Relaxed point defects in HgSAgI (P212121)

Each is one defect in a periodic cell, named by the atoms that it adds and removes. Nearby atoms may have rearranged, and its site needn't be the most stable one. Unless it was free, the lattice is the bulk crystal's, which may come from another functional.

One interstitial H atom (Ag12HHg12I12S12, charge +1), loosely relaxed in r2SCAN+rVV10:
49
Lattice="7.0897 -7.692 0 7.0897 0 -8.4577 7.0897 7.692 8.4577" pbc="T T T"
I 10.761 -2.874 -7.554
I 10.659 1.09 -5.66
S 7.208 -1.175 -5.389
Ag 13.497 -6.501 -5.078
Hg 11.273 -1.618 -5.104
Hg 15.694 -2.031 -3.672
Ag 10.182 -5.001 -3.557
Hg 8.553 -1.947 -3.492
Ag 9.931 2.348 -3.284
I 14.171 -4.77 -3.009
S 10.84 -2.665 -2.962
I 7.112 -4.726 -2.874
S 17.772 -2.929 -2.861
S 3.617 1.289 -1.454
S 17.715 0.988 -1.365
Ag 4.21 -1.111 -1.269
S 10.658 1.002 -1.264
I 14.267 -0.959 -1.165
I 7.123 -0.887 -1.066
Ag 18.582 -1.387 -0.952
Ag 11.438 -1.387 -0.826
Hg 8.836 -5.891 -0.068
Hg 12.427 2.108 -0.12
Hg 5.355 2.243 -0.131
Hg 15.948 1.666 0.081
Hg 8.906 1.775 0.147
Ag 7.71 -2.665 1.012
Ag 14.99 -2.516 1.045
Ag 14.866 5.198 0.954
I 10.748 4.743 1.227
S 7.078 -5.066 1.321
I 10.632 -2.982 1.264
S 14.226 2.774 1.294
S 7.126 2.768 1.372
H 8.44 -0.347 2.586
S 14.081 -1.005 2.934
I 17.669 0.893 2.892
S 7.318 -1.002 2.995
I 10.669 0.941 2.961
Ag 13.559 1.442 3.385
Ag 6.428 1.353 3.467
Hg 12.302 5.575 3.945
Hg 12.241 -2.031 4.051
Hg 8.738 5.895 4.331
Ag 9.843 2.453 5.118
S 10.578 4.882 5.439
I 7.036 2.988 5.57
I 7.236 6.814 7.238
Hg 12.395 1.934 8.354

One interstitial H atom (Ag12HHg12I12S12, charge -1), relaxed in r2SCAN+rVV10:
49
Lattice="7.0897 -7.692 0 7.0897 0 -8.4577 7.0897 7.692 8.4577" pbc="T T T"
H 9.211 -0.909 -7.504
I 11.049 -3.066 -7.371
S 6.901 -1.06 -5.415
Ag 13.312 -6.247 -5.17
I 10.834 0.959 -5.241
Hg 12.39 -2.109 -4.524
Hg 8.806 -1.698 -4.136
Ag 9.86 -5.119 -3.214
Ag 9.815 2.554 -3.23
I 6.974 -4.712 -2.981
I 14.083 -4.741 -2.957
S 10.649 -2.703 -3.009
S 17.714 -2.75 -2.933
I 14.248 -0.828 -1.321
S 3.41 1.14 -1.262
S 17.682 1.076 -1.276
I 7.304 -0.883 -1.235
S 10.704 1.135 -1.234
Ag 11.415 -1.299 -0.971
Ag 4.406 -1.135 -0.961
Ag 18.132 -1.349 -0.794
Hg 5.437 -5.725 -0.187
Hg 5.177 2.121 -0.081
Hg 12.441 2.233 -0.047
Hg 8.832 1.783 0.086
Hg 15.994 1.902 0.169
Ag 7.952 -2.758 0.7
Ag 14.874 -2.497 0.79
Hg 1.625 0.715 0.765
Ag 14.969 5.386 0.839
S 7.237 -5.079 1.21
I 10.78 -2.888 1.222
S 7.04 2.801 1.262
S 14.228 2.984 1.338
I 10.635 4.723 1.359
S 7.154 -1.194 2.74
S 14.169 -1.027 2.83
I 10.595 0.932 2.977
I 17.56 0.98 3.01
Ag 6.725 1.229 3.299
Ag 13.462 1.383 3.289
Hg 12.39 -2.038 4.069
Hg 8.844 -1.845 4.26
Hg 8.814 5.996 4.33
Hg 12.327 5.622 4.383
Ag 9.884 2.508 5.134
I 7.021 2.945 5.456
S 10.462 4.93 5.675
I 6.786 6.646 6.936

One interstitial H atom (Ag12HHg12I12S12, atomic moments summing to 0.7 μB), loosely relaxed in r2SCAN+rVV10:
49
Lattice="7.0897 -7.692 0 7.0897 0 -8.4577 7.0897 7.692 8.4577" pbc="T T T"
I 10.435 -2.941 -7.584
I 10.564 0.794 -5.711
S 7.089 -0.905 -5.43
Ag 13.219 -6.174 -5.055
Hg 12.324 -3.246 -5.13
Hg 8.948 -1.665 -4.131
Hg 15.726 -1.893 -3.608
Ag 10.242 2.357 -3.489
Ag 9.833 -4.961 -3.349
S 10.804 -2.658 -3.083
I 14.394 -4.853 -2.88
I 6.968 -4.638 -2.942
S 17.798 -2.906 -2.901
S 17.664 0.992 -1.359
S 3.651 1.204 -1.448
S 10.65 1.035 -1.305
I 14.196 -0.961 -1.145
Ag 4.383 -1.183 -1.046
I 7.236 -1.035 -1.046
Ag 11.28 -1.414 -0.943
Ag 18.544 -1.389 -0.932
Hg 12.385 2.095 -0.089
Hg 5.334 2.187 -0.089
Hg 8.896 -5.921 -0.038
Hg 8.84 1.706 0.107
Hg 15.933 1.777 0.079
Ag 14.991 -2.594 0.981
Ag 14.608 5.314 0.979
S 7.076 -5.041 1.24
I 10.564 -2.946 1.249
S 14.169 2.826 1.297
I 10.74 4.784 1.271
Ag 7.397 -2.552 1.353
S 7.106 2.718 1.408
H 8.475 -0.129 2.694
S 14.133 -1.044 2.888
I 10.75 0.973 2.947
I 17.544 0.971 2.991
S 7.346 -0.746 3.128
Ag 13.698 1.385 3.381
Ag 6.076 1.48 3.535
Hg 12.245 -2.017 3.977
Hg 12.397 5.686 4.14
Hg 8.785 5.904 4.329
Ag 9.934 2.508 5.096
S 10.609 4.933 5.506
I 7.1 3.011 5.57
I 7.169 6.86 7.156
Hg 12.393 2 8.246
